Relaxed structures from a DFT study of SiH2OH adsorbed on Mo/Si-terminated tetragonal MoSi2(110)

They can include metastable forms and reference structures, such as a clean host or a free molecule. Learned potentials proposed many of the starting structures, and made any amorphous part.

A slab (H3Mo28OSi57), relaxed in rev-vdW-DF2 with the first 42 atoms held:
89
Lattice="12.0174 0 0 -6.0044 10.4182 0 0 0 22.5" pbc="T T F"
Si 10.746 0.245 6
Mo 8.155 0.744 6
Si 5.564 1.243 6
Si 3.021 1.733 6
Mo 0.43 2.232 6
Si 9.857 2.732 6
Si 7.314 3.222 6
Mo 4.723 3.721 6
Si 2.132 4.22 6
Si -0.411 4.71 6
Mo -3.002 5.209 6
Si 6.424 5.708 6
Si 3.881 6.198 6
Mo 1.29 6.697 6
Si -1.301 7.197 6
Si -3.844 7.686 6
Mo 5.583 8.186 6
Si 2.992 8.685 6
Si 0.449 9.175 6
Mo -2.142 9.674 6
Si -4.733 10.173 6
Mo 0 0 8.274
Si 9.426 0.499 8.274
Si 6.884 0.989 8.274
Mo 4.293 1.488 8.274
Si 1.702 1.988 8.274
Si -0.841 2.477 8.274
Mo 8.585 2.977 8.274
Si 5.994 3.476 8.274
Si 3.451 3.966 8.274
Mo 0.86 4.465 8.274
Si -1.731 4.964 8.274
Si 7.744 5.454 8.274
Mo 5.153 5.953 8.274
Si 2.562 6.452 8.274
Si 0.019 6.942 8.274
Mo -2.572 7.441 8.274
Si 6.854 7.941 8.274
Si 4.312 8.431 8.274
Mo 1.721 8.93 8.274
Si -0.871 9.429 8.274
Si -3.413 9.919 8.274
Mo 0.43 2.234 10.511
Mo 4.719 3.72 10.506
Mo -3.005 5.217 10.503
Mo 1.29 6.701 10.524
Mo 5.589 8.18 10.511
Mo -2.146 9.675 10.505
Si 10.747 0.24 10.584
Mo 8.159 0.727 10.581
Si 5.561 1.241 10.57
Si 3.016 1.737 10.562
Si 9.857 2.735 10.58
Si 7.313 3.224 10.568
Si 2.131 4.219 10.564
Si -0.417 4.709 10.562
Si 6.424 5.705 10.562
Si 3.877 6.196 10.574
Si -1.3 7.195 10.569
Si -3.846 7.688 10.564
Si 3.004 8.678 10.569
Si 0.436 9.171 10.566
Si -4.726 10.173 10.561
Mo 4.282 1.494 12.717
Mo 8.578 3.017 12.728
Mo 0.857 4.466 12.712
Mo 5.156 5.942 12.722
Mo -2.575 7.444 12.714
Mo -5.987 10.413 12.712
Si 6.849 1.012 12.833
Si 1.681 1.984 12.817
Si -0.791 2.489 12.832
Si 5.969 3.483 12.808
Si 3.472 3.969 12.806
Si -1.764 4.97 12.806
Si 7.763 5.469 12.803
Si 2.532 6.438 12.847
Si 0.036 6.924 12.828
Si 6.84 7.939 12.817
Si 4.355 8.419 12.801
Mo 1.695 8.889 12.779
Si -0.92 9.427 12.824
Si -3.39 9.924 12.815
Si 9.49 0.607 12.97
H 1.45 8.811 14.595
Si 2.496 10.109 14.918
H 4.262 8.86 15.608
H 7.664 0.553 15.795
O 3.581 9.445 15.986

A slab (H3Mo28OSi57), relaxed in rev-vdW-DF2 with the first 42 atoms held:
89
Lattice="12.0174 0 0 -6.0044 10.4182 0 0 0 22.5" pbc="T T F"
Si 10.746 0.245 6
Mo 8.155 0.744 6
Si 5.564 1.243 6
Si 3.021 1.733 6
Mo 0.43 2.232 6
Si 9.857 2.732 6
Si 7.314 3.222 6
Mo 4.723 3.721 6
Si 2.132 4.22 6
Si -0.411 4.71 6
Mo -3.002 5.209 6
Si 6.424 5.708 6
Si 3.881 6.198 6
Mo 1.29 6.697 6
Si -1.301 7.197 6
Si -3.844 7.686 6
Mo 5.583 8.186 6
Si 2.992 8.685 6
Si 0.449 9.175 6
Mo -2.142 9.674 6
Si -4.733 10.173 6
Mo 0 0 8.274
Si 9.426 0.499 8.274
Si 6.884 0.989 8.274
Mo 4.293 1.488 8.274
Si 1.702 1.988 8.274
Si -0.841 2.477 8.274
Mo 8.585 2.977 8.274
Si 5.994 3.476 8.274
Si 3.451 3.966 8.274
Mo 0.86 4.465 8.274
Si -1.731 4.964 8.274
Si 7.744 5.454 8.274
Mo 5.153 5.953 8.274
Si 2.562 6.452 8.274
Si 0.019 6.942 8.274
Mo -2.572 7.441 8.274
Si 6.854 7.941 8.274
Si 4.312 8.431 8.274
Mo 1.721 8.93 8.274
Si -0.871 9.429 8.274
Si -3.413 9.919 8.274
Mo 8.147 0.746 10.511
Mo 0.425 2.229 10.524
Mo 4.718 3.716 10.504
Mo -3.001 5.207 10.507
Mo 1.292 6.698 10.505
Mo -2.135 9.675 10.512
Si 10.734 0.253 10.566
Si 5.564 1.245 10.564
Si 3.015 1.735 10.572
Si 9.855 2.734 10.571
Si 7.309 3.224 10.565
Si 2.133 4.221 10.563
Si -0.413 4.712 10.561
Si 6.423 5.705 10.576
Si 3.879 6.196 10.571
Si -1.294 7.193 10.56
Si -3.84 7.691 10.582
Mo 5.594 8.201 10.579
Si 2.991 8.688 10.568
Si 0.444 9.174 10.564
Si -4.718 10.174 10.57
Mo 4.295 1.494 12.715
Mo 8.581 2.98 12.721
Mo 0.857 4.47 12.711
Mo 5.137 5.92 12.727
Mo -2.556 7.433 12.711
Mo 1.711 8.93 12.715
Mo -0.012 0.045 12.781
Si 9.378 0.517 12.828
Si 6.901 0.987 12.814
Si 1.674 2.011 12.842
Si -0.823 2.491 12.83
Si 5.962 3.478 12.808
Si 3.469 3.943 12.81
Si -1.744 4.966 12.804
Si 7.783 5.432 12.814
Si 2.529 6.449 12.819
Si 0.043 6.945 12.809
Si 4.27 8.415 12.826
Si -0.886 9.431 12.828
Si -3.364 9.912 12.811
Si 6.873 7.824 12.966
H 11.787 0.218 14.592
Si 6.275 9.041 14.914
H -3.643 9.539 15.614
H 5.174 8.544 15.784
O -4.492 9.244 15.989

A slab (H3Mo28OSi57), relaxed in rev-vdW-DF2 with the first 42 atoms held:
89
Lattice="12.0174 0 0 -6.0044 10.4182 0 0 0 22.5" pbc="T T F"
Si 10.746 0.245 6
Mo 8.155 0.744 6
Si 5.564 1.243 6
Si 3.021 1.733 6
Mo 0.43 2.232 6
Si 9.857 2.732 6
Si 7.314 3.222 6
Mo 4.723 3.721 6
Si 2.132 4.22 6
Si -0.411 4.71 6
Mo -3.002 5.209 6
Si 6.424 5.708 6
Si 3.881 6.198 6
Mo 1.29 6.697 6
Si -1.301 7.197 6
Si -3.844 7.686 6
Mo 5.583 8.186 6
Si 2.992 8.685 6
Si 0.449 9.175 6
Mo -2.142 9.674 6
Si -4.733 10.173 6
Mo 0 0 8.274
Si 9.426 0.499 8.274
Si 6.884 0.989 8.274
Mo 4.293 1.488 8.274
Si 1.702 1.988 8.274
Si -0.841 2.477 8.274
Mo 8.585 2.977 8.274
Si 5.994 3.476 8.274
Si 3.451 3.966 8.274
Mo 0.86 4.465 8.274
Si -1.731 4.964 8.274
Si 7.744 5.454 8.274
Mo 5.153 5.953 8.274
Si 2.562 6.452 8.274
Si 0.019 6.942 8.274
Mo -2.572 7.441 8.274
Si 6.854 7.941 8.274
Si 4.312 8.431 8.274
Mo 1.721 8.93 8.274
Si -0.871 9.429 8.274
Si -3.413 9.919 8.274
Mo 8.149 0.75 10.511
Mo 0.43 2.229 10.525
Mo 4.726 3.713 10.503
Mo -2.999 5.21 10.506
Mo 1.29 6.696 10.511
Mo -2.138 9.673 10.505
Si 10.734 0.251 10.569
Si 5.566 1.242 10.563
Si 3.021 1.734 10.569
Si 9.861 2.734 10.574
Si 7.314 3.224 10.562
Si 2.138 4.221 10.562
Si -0.41 4.711 10.564
Si 6.425 5.706 10.568
Si 3.88 6.194 10.581
Si -1.296 7.193 10.562
Si -3.841 7.689 10.57
Mo 5.579 8.203 10.582
Si 2.99 8.69 10.583
Si 0.442 9.176 10.561
Si -4.72 10.177 10.566
Mo 4.296 1.486 12.714
Mo 8.582 2.988 12.722
Mo 0.864 4.464 12.711
Mo 5.159 5.912 12.729
Mo -2.561 7.436 12.717
Mo 1.703 8.935 12.712
Mo 0.026 0.041 12.779
Si 9.383 0.511 12.801
Si 6.898 0.992 12.817
Si 1.685 2.006 12.828
Si -0.811 2.492 12.848
Si 5.975 3.46 12.802
Si 3.484 3.959 12.806
Si -1.752 4.961 12.806
Si 7.769 5.446 12.809
Si 2.511 6.441 12.832
Si 0.04 6.946 12.817
Si 6.889 7.918 12.832
Si -0.894 9.424 12.815
Si -3.363 9.922 12.824
Si 4.248 8.322 12.969
H 0.274 0.116 14.595
Si 5.234 9.24 14.916
H 9.469 0.067 15.607
H 6.068 8.376 15.792
O 4.148 9.902 15.984

A slab (H3Mo28OSi57), relaxed in rev-vdW-DF2 with the first 42 atoms held:
89
Lattice="12.0174 0 0 -6.0044 10.4182 0 0 0 22.5" pbc="T T F"
Si 10.746 0.245 6
Mo 8.155 0.744 6
Si 5.564 1.243 6
Si 3.021 1.733 6
Mo 0.43 2.232 6
Si 9.857 2.732 6
Si 7.314 3.222 6
Mo 4.723 3.721 6
Si 2.132 4.22 6
Si -0.411 4.71 6
Mo -3.002 5.209 6
Si 6.424 5.708 6
Si 3.881 6.198 6
Mo 1.29 6.697 6
Si -1.301 7.197 6
Si -3.844 7.686 6
Mo 5.583 8.186 6
Si 2.992 8.685 6
Si 0.449 9.175 6
Mo -2.142 9.674 6
Si -4.733 10.173 6
Mo 0 0 8.274
Si 9.426 0.499 8.274
Si 6.884 0.989 8.274
Mo 4.293 1.488 8.274
Si 1.702 1.988 8.274
Si -0.841 2.477 8.274
Mo 8.585 2.977 8.274
Si 5.994 3.476 8.274
Si 3.451 3.966 8.274
Mo 0.86 4.465 8.274
Si -1.731 4.964 8.274
Si 7.744 5.454 8.274
Mo 5.153 5.953 8.274
Si 2.562 6.452 8.274
Si 0.019 6.942 8.274
Mo -2.572 7.441 8.274
Si 6.854 7.941 8.274
Si 4.312 8.431 8.274
Mo 1.721 8.93 8.274
Si -0.871 9.429 8.274
Si -3.413 9.919 8.274
Mo 8.161 0.744 10.536
Si 3.01 1.735 10.542
Mo 0.426 2.233 10.506
Mo 4.719 3.706 10.537
Mo -2.997 5.213 10.505
Mo 1.295 6.688 10.505
Mo 5.588 8.188 10.509
Mo -2.14 9.691 10.538
Si 10.745 0.245 10.564
Si 5.59 1.239 10.613
Si 9.857 2.736 10.566
Si 7.316 3.219 10.577
Si 2.134 4.217 10.57
Si -0.413 4.71 10.562
Si 6.428 5.707 10.563
Si 3.882 6.199 10.564
Si -1.295 7.197 10.561
Si -3.843 7.688 10.563
Si 2.994 8.679 10.564
Si 0.455 9.176 10.574
Si -4.731 10.173 10.573
Mo 0 0.003 12.722
Mo 8.59 3.006 12.72
Mo 0.861 4.457 12.716
Mo 5.156 5.965 12.716
Mo -2.57 7.431 12.71
Mo 1.724 8.901 12.716
Si 9.44 0.5 12.826
Mo 4.257 1.493 12.802
Si 1.678 1.983 12.801
Si -0.822 2.482 12.808
Si 5.985 3.506 12.832
Si 3.465 3.996 12.83
Si -1.75 4.97 12.805
Si 7.766 5.464 12.807
Si 2.544 6.449 12.81
Si 0.041 6.928 12.804
Si 6.835 7.947 12.81
Si 4.329 8.425 12.801
Si -0.883 9.403 12.822
Si -3.401 9.892 12.849
Si 7.006 0.957 13.108
H 3.966 1.692 14.602
Si 5.58 1.297 14.979
H 6.019 2.458 15.805
H -1.084 9.698 15.759
O 5.396 0.067 16.076
